Relaxed surfaces of AlO2Pt3 (P3m1)

Miller indices refer to the conventional cell with roughly a = 2.8 Å, c = 31.8 Å. A slab's termination, or an adsorbate's site, needn't be the most stable one. Unless it was free, the lattice is the bulk crystal's, which may come from another functional.

A (0001) slab (3 Al, 6 O and 9 Pt atoms), relaxed in r2SCAN with the first 12 atoms held:
18
Lattice="2.8 0 0 -1.4 2.4249 0 0 0 43.9463" pbc="T T F"
Pt 0 1.617 11.635
Pt 0 0 13.927
Pt 0 1.617 16.219
Pt 1.4 0.808 18.472
Pt 0 0 20.744
O 0 0 22.889
Al 0 1.617 23.83
O 1.4 0.808 24.82
Pt 1.4 0.808 26.849
O 1.4 0.808 28.897
Al 0 0 29.862
O 0 1.617 30.828
Pt 0 0 7.103
Pt 1.4 0.808 9.389
Pt 0 1.617 32.925
O 0 1.617 34.866
Al 1.4 0.808 36.061
O 0 0 36.807

A (01-12) slab (15 Al, 30 O and 45 Pt atoms), relaxed in r2SCAN with the first 36 atoms held:
90
Lattice="2.8 0 0 0 32.2381 0 0 0 27.5547" pbc="T T F"
Pt 0 29.502 11.559
Pt 1.4 11.869 11.789
Al 1.4 0.365 11.905
O 0 5.471 11.945
Pt 0 16.484 11.905
O 0 27.496 11.864
Pt 0 3.466 12.25
Pt 1.4 18.871 12.359
O 0 1.441 12.558
Al 1.4 6.571 12.595
Pt 0 21.221 12.819
Pt 0 9.744 12.93
Pt 1.4 14.34 13.048
O 1.4 25.708 12.954
O 0 7.624 13.253
Pt 1.4 23.588 13.276
Al 0 26.761 13.611
O 1.4 31.891 13.648
Pt 1.4 29.867 13.956
Pt 0 12.234 14.187
Al 0 0.729 14.302
O 1.4 5.836 14.342
Pt 1.4 16.849 14.302
O 1.4 27.861 14.261
Pt 1.4 3.831 14.648
Pt 0 19.236 14.756
O 1.4 1.806 14.956
Al 0 6.936 14.993
Pt 1.4 21.585 15.216
Pt 1.4 10.109 15.327
Pt 0 14.705 15.446
O 0 26.073 15.351
O 1.4 7.989 15.65
Pt 0 23.953 15.674
O 0 0.018 16.045
Al 1.4 27.126 16.008
Pt 0 15.813 7.442
Pt 1.4 18.201 7.619
Pt 0 20.498 7.999
O 1.4 24.878 8.127
Pt 1.4 13.582 8.309
Pt 1.4 22.793 8.527
Al 0 25.777 8.81
O 1.4 31.133 8.848
Pt 1.4 29.11 9.152
O 1.4 27.035 9.324
Pt 0 11.505 9.353
O 1.4 5.109 9.508
Al 0 32.033 9.522
Pt 1.4 16.157 9.696
Pt 1.4 3.102 9.848
Pt 0 18.554 10.011
O 1.4 1.02 10.059
Al 0 6.029 10.185
Pt 1.4 20.875 10.434
Pt 1.4 9.455 10.526
O 0 25.321 10.593
O 1.4 7.239 10.71
Pt 0 13.96 10.701
Pt 0 23.217 10.943
Al 1.4 26.411 11.18
O 0 31.516 11.296
Pt 0 30.242 16.319
Pt 1.4 12.644 16.553
O 0 28.235 16.611
Al 1.4 1.086 16.731
O 0 6.228 16.775
Pt 0 17.284 16.767
Pt 0 4.226 17.02
Pt 1.4 19.646 17.183
O 0 2.199 17.298
Al 1.4 7.319 17.439
Pt 0 10.522 17.535
Pt 0 21.914 17.667
Pt 1.4 15.173 17.84
O 1.4 26.477 17.877
O 0 8.419 17.994
Pt 1.4 24.204 17.972
Al 0 27.689 18.384
O 1.4 0.473 18.561
Pt 1.4 30.619 18.735
Pt 0 13.13 18.944
Al 0 1.717 19.08
O 1.4 28.616 19.056
O 1.4 6.729 19.3
Pt 1.4 4.649 19.438
O 1.4 2.621 19.742
Al 0 8.017 19.783
Pt 1.4 11.013 19.828
O 1.4 8.94 20.425

A (01-13) slab (15 Al, 30 O and 45 Pt atoms), relaxed in r2SCAN with the first 31 atoms held:
90
Lattice="2.8 0 0 -1.4 32.6909 0 0 0 25.6707" pbc="T T F"
Pt 1.4 3.118 10.774
Pt 0 14.021 10.772
Al 0 6.24 10.89
Pt 1.4 9.43 10.991
O 0 27.595 10.99
O 1.4 1.121 11.229
O 1.4 7.339 11.468
Pt 0 16.615 11.838
Pt 1.4 12.005 12.062
Pt 1.4 19.029 12.116
O 1.4 25.892 12.208
Pt 0 21.406 12.403
O 1.4 32.109 12.447
O 0 5.635 12.686
Pt 1.4 23.801 12.685
Al 0 26.99 12.787
Pt 1.4 30.112 12.903
Al 1.4 0.54 13.02
Pt 0 3.658 13.138
Pt 1.4 14.561 13.136
Al 1.4 6.78 13.254
Pt 0 9.969 13.355
O 1.4 28.135 13.354
O 0 1.661 13.593
O 0 7.878 13.832
Pt 1.4 17.155 14.202
Pt 0 12.544 14.426
Pt 0 19.569 14.48
O 0 26.432 14.572
Pt 1.4 21.946 14.767
O 0 32.649 14.811
Pt 0 15.675 7.386
Pt 1.4 18.031 7.426
Pt 1.4 10.926 7.541
O 1.4 24.709 7.459
Pt 0 20.335 7.662
O 1.4 30.987 7.712
O 0 4.548 7.93
Pt 1.4 22.662 8.026
Al 0 25.653 8.075
Pt 1.4 28.997 8.185
Pt 1.4 13.479 8.276
Al 0 31.928 8.317
Pt 0 2.568 8.401
Al 1.4 5.501 8.543
O 1.4 26.944 8.499
Pt 0 8.89 8.609
O 0 0.508 8.753
O 0 6.753 8.975
Pt 1.4 16.096 9.632
Pt 0 11.509 9.767
Pt 0 18.519 9.798
O 0 25.33 9.887
Pt 1.4 20.879 10.055
O 0 31.56 10.127
O 1.4 5.099 10.35
Pt 0 23.262 10.401
Al 1.4 26.461 10.389
Al 0 0.016 10.624
Pt 0 29.567 10.573
Pt 0 24.31 14.903
O 1.4 6.195 15.08
Al 1.4 27.506 15.189
Pt 0 30.655 15.233
Al 0 1.068 15.415
Pt 0 15.075 15.421
Pt 1.4 4.216 15.475
Pt 1.4 10.526 15.569
Al 0 7.327 15.664
O 0 28.673 15.684
O 1.4 2.218 15.907
O 1.4 8.455 16.156
Pt 0 17.855 16.706
Pt 1.4 13.176 16.915
Pt 1.4 20.178 16.867
O 1.4 27.011 17.065
Pt 0 22.472 17.168
Pt 1.4 24.754 17.22
O 0 0.579 17.283
Al 0 28.264 17.491
O 0 6.851 17.563
Pt 1.4 15.762 17.605
Pt 1.4 31.201 17.618
Al 1.4 1.853 17.717
Pt 0 4.792 17.861
Pt 0 11.122 17.864
Al 1.4 8.151 17.964
O 1.4 29.227 18.1
O 0 2.796 18.32
O 0 9.111 18.561

A (01-14) slab (15 Al, 30 O and 45 Pt atoms), relaxed in r2SCAN with the first 30 atoms held:
90
Lattice="2.8 0 0 0 33.3145 0 0 0 25.6347" pbc="T T F"
O 0 28.961 10.819
Pt 0 15.406 11.565
O 1.4 6.471 11.75
O 1.4 0.253 11.952
Pt 1.4 10.842 12.109
Al 0 7.653 12.235
O 1.4 27.349 12.155
Pt 1.4 4.531 12.34
Al 0 1.412 12.445
Pt 0 18.069 12.445
Pt 1.4 31.608 12.549
Pt 1.4 20.497 12.551
O 1.4 8.79 12.734
Pt 0 22.888 12.668
Al 0 28.485 12.654
Pt 1.4 25.297 12.779
O 1.4 2.571 12.937
Pt 1.4 13.486 12.994
O 1.4 29.667 13.139
Pt 1.4 16.112 13.885
O 0 7.177 14.07
O 0 0.959 14.272
Pt 0 11.548 14.429
O 0 28.055 14.475
Al 1.4 8.359 14.555
Pt 0 5.237 14.66
Al 1.4 2.118 14.764
Pt 1.4 18.775 14.764
Pt 0 21.203 14.87
Pt 0 32.314 14.869
O 1.4 5.024 7.083
O 1.4 32.106 7.305
O 1.4 25.836 7.499
Al 0 6.038 7.622
Pt 1.4 3.102 7.709
Pt 1.4 9.595 7.782
Al 0 33.087 7.845
O 1.4 7.299 7.941
Pt 1.4 19.18 7.943
Pt 1.4 30.159 7.921
Pt 0 21.497 8.015
Pt 0 16.825 8.074
Al 0 26.82 8.05
O 1.4 1.066 8.19
Pt 1.4 23.836 8.199
Pt 1.4 12.109 8.361
O 1.4 28.135 8.382
Pt 1.4 14.706 9.097
O 0 5.766 9.461
O 0 32.848 9.677
Al 1.4 6.973 9.856
Pt 0 10.202 9.938
O 0 26.624 9.879
Pt 0 3.823 10.047
Al 1.4 0.713 10.087
Pt 1.4 17.417 10.29
Pt 0 19.836 10.272
Al 1.4 27.788 10.301
Pt 0 30.897 10.263
O 0 8.088 10.398
Pt 1.4 22.204 10.365
Pt 0 24.597 10.536
O 0 1.86 10.598
Pt 0 12.858 10.629
O 0 9.511 15.006
Pt 1.4 23.581 14.962
Pt 0 25.954 14.952
Al 1.4 29.167 15.019
O 0 3.281 15.211
Pt 0 14.114 15.295
O 0 30.366 15.44
Pt 0 16.814 16.068
O 1.4 7.987 16.498
O 1.4 1.733 16.686
Al 0 9.29 16.838
Pt 1.4 12.288 16.772
O 1.4 28.795 16.927
Al 0 3.022 17.041
Pt 1.4 5.965 16.98
Pt 0 19.599 17.194
Pt 1.4 21.941 17.208
Pt 1.4 26.54 17.23
Pt 1.4 33.017 17.191
Pt 0 24.251 17.322
Al 0 30.073 17.27
O 1.4 10.273 17.403
Pt 1.4 14.918 17.517
O 1.4 4.009 17.581
O 1.4 31.078 17.812
Pt 1.4 17.518 18.235
